Relaxed crystal structures

Nb3SBr7 (P3m1), relaxed in HSE06+D3:
{"group": "P3m1", "cell": {"a": 7.019, "c": 6.158}, "sites": [["Nb", "3d", 0.1351, 0.8649, 0], ["S", "1a", 0, 0, 0.2784], ["Br", "1b", "1/3", "2/3", 0.7745], ["Br", "3d", 0.502, 0.498, 0.2336], ["Br", "3d", 0.8301, 0.1699, 0.7286]]}

KNbS2 (P63/mmc), relaxed in HSE06+D3:
{"group": "P6_3/mmc", "cell": {"a": 3.375, "c": 15.287}, "sites": [["K", "2a", 0, 0, 0], ["Nb", "2b", 0, 0, 0.25], ["S", "4f", "1/3", "2/3", 0.15]]}

CsNbS2 (P63/mmc), relaxed in HSE06+D3:
{"group": "P6_3/mmc", "cell": {"a": 3.438, "c": 16.442}, "sites": [["Cs", "2a", 0, 0, 0], ["Nb", "2b", 0, 0, 0.25], ["S", "4f", "1/3", "2/3", 0.1583]]}

Li4NbS2Cl3 (P-6m2), relaxed in HSE06+D3:
{"group": "P-6m2", "cell": {"a": 3.377, "c": 15.03}, "sites": [["Nb", "1a", 0, 0, 0], ["S", "2i", "2/3", "1/3", 0.1024], ["Li", "2g", 0, 0, 0.2077], ["Cl", "2h", "1/3", "2/3", 0.3036], ["Li", "2i", "2/3", "1/3", 0.401], ["Cl", "1b", 0, 0, 0.5]]}
